Relaxed structures: InAs0.75P0.25/In0.5625Al0.4375As0.5P0.5 on InP(110)

Each layer is strained to the substrate's lattice, and an alloy is one quasirandom cell.

Bulk InAs0.75P0.25, strained in its (110) plane (12 As, 16 In and 4 P atoms), relaxed in r2SCAN+rVV10:
32
Lattice="8.3226 0 0 0 11.77 0 0 0 8.7029" pbc="T T T"
In 4.168 0.062 1.036
In 4.166 5.944 1.04
In 8.318 5.934 1.036
In 8.317 0.023 1.082
As 2.087 4.402 1.066
As 6.236 4.391 1.07
As 2.092 10.263 1.064
As 6.232 10.261 1.064
As 4.172 1.452 3.269
As 8.312 1.462 3.27
In 2.085 2.99 3.265
In 6.237 3.028 3.313
As 4.167 7.309 3.271
As 8.317 7.312 3.272
In 2.087 8.85 3.267
In 6.235 8.86 3.263
In 0.001 0.012 5.446
In 4.161 0.051 5.49
As 2.086 4.406 5.46
P 6.235 4.408 5.463
In 4.2 5.91 5.487
In 8.282 5.899 5.492
As 2.092 10.259 5.462
As 6.231 10.261 5.462
P 4.173 1.463 7.608
As 8.313 1.462 7.609
In 2.122 2.933 7.613
In 6.202 2.972 7.571
P 4.168 7.327 7.607
P 8.316 7.325 7.607
In 2.08 8.768 7.609
In 6.243 8.779 7.615

A superlattice of the two layers (14 Al, 40 As, 50 In and 24 P atoms), relaxed in r2SCAN:
128
Lattice="8.3226 0 0 0 11.77 0 0 0 33.627" pbc="T T T"
As 2.089 4.347 0.936
In 4.14 0.026 1.027
In 0.021 5.954 1.03
In 4.146 5.958 0.97
As 2.092 10.187 0.998
As 6.226 10.226 0.988
In 0.016 11.768 1.023
As 6.24 4.417 1.098
As 4.172 1.439 3.242
As 8.31 1.436 3.221
In 2.081 2.979 3.185
As 4.166 7.282 3.234
In 2.088 8.823 3.239
In 6.235 8.846 3.212
In 6.24 3.019 3.313
As 8.318 7.29 3.282
As 2.085 4.373 5.404
As 2.093 10.242 5.43
As 6.23 10.242 5.417
In 0.002 11.766 5.407
In 4.16 0.036 5.462
P 6.234 4.386 5.464
In 4.196 5.886 5.456
In 8.285 5.872 5.486
P 4.171 1.443 7.582
As 8.314 1.436 7.58
In 2.12 2.913 7.572
In 6.203 2.947 7.564
P 4.165 7.306 7.576
P 8.318 7.309 7.586
In 2.081 8.754 7.585
In 6.241 8.759 7.572
In 4.166 0.037 9.707
As 2.087 4.38 9.737
In 4.164 5.928 9.719
In 8.32 5.915 9.71
As 6.23 10.239 9.727
As 6.236 4.375 9.759
As 2.093 10.236 9.755
In 8.319 11.768 9.758
As 4.172 1.426 11.939
As 8.312 1.437 11.947
In 2.087 2.962 11.938
As 8.316 7.302 11.935
In 6.232 8.847 11.932
In 6.235 3.002 11.996
As 4.167 7.289 11.959
In 2.09 8.835 11.974
In 0.003 0.009 14.138
As 2.084 4.368 14.142
P 6.237 4.372 14.149
In 8.285 5.867 14.131
As 6.231 10.249 14.131
In 4.157 0.042 14.168
In 4.196 5.874 14.17
As 2.09 10.243 14.182
P 0.005 7.284 16.238
As 8.321 1.441 16.323
P 4.159 1.457 16.287
In 2.117 2.944 16.335
In 6.201 2.971 16.288
P 4.158 7.282 16.299
In 2.082 8.746 16.337
In 6.243 8.723 16.254
In 0.012 5.86 18.343
In 4.107 11.733 18.349
P 2.094 4.399 18.428
P 6.222 4.435 18.372
As 6.226 10.231 18.374
In 0.068 11.676 18.444
In 4.14 5.911 18.453
P 2.115 10.154 18.481
In 6.223 2.964 20.446
As 0.112 7.462 20.424
Al 2.144 8.856 20.48
As 0.018 1.424 20.58
As 4.149 1.381 20.553
In 2.108 3.01 20.566
P 4.027 7.374 20.579
In 6.168 8.81 20.557
As 6.127 4.616 22.483
Al 4.077 6.009 22.545
As 2.091 10.301 22.525
Al 0.034 11.739 22.547
Al 4.12 0.006 22.584
In 0.082 5.948 22.551
As 6.227 10.422 22.648
P 2.207 4.503 22.653
As 0.128 1.533 24.438
P 4.033 1.501 24.439
P 4.145 7.484 24.436
In 6.183 2.929 24.495
Al 2.152 2.987 24.498
P 0.009 7.562 24.519
Al 2.091 8.814 24.53
Al 6.227 8.781 24.489
P 2.098 4.363 26.442
P 6.228 4.467 26.525
In 0.03 5.898 26.472
In 4.13 5.942 26.516
P 2.111 10.103 26.537
As 6.221 10.21 26.458
In 0.081 11.678 26.519
In 4.085 11.721 26.477
In 2.104 3.017 28.626
In 6.228 2.981 28.586
As 0.118 7.444 28.591
Al 2.143 8.84 28.564
As 0.016 1.415 28.671
As 4.152 1.384 28.67
P 4.026 7.364 28.672
In 6.172 8.805 28.663
As 6.125 4.624 30.629
Al 4.078 6.013 30.646
As 2.094 10.298 30.591
Al 0.036 11.727 30.637
P 2.209 4.499 30.731
In 0.08 5.944 30.725
Al 4.124 11.765 30.694
As 6.23 10.416 30.756
As 0.123 1.53 32.512
P 4.044 1.485 32.548
Al 2.156 2.952 32.547
P 4.149 7.503 32.528
In 6.185 2.9 32.598
Al 2.091 8.815 32.591
Al 6.225 8.807 32.623
P 0.005 7.583 32.679
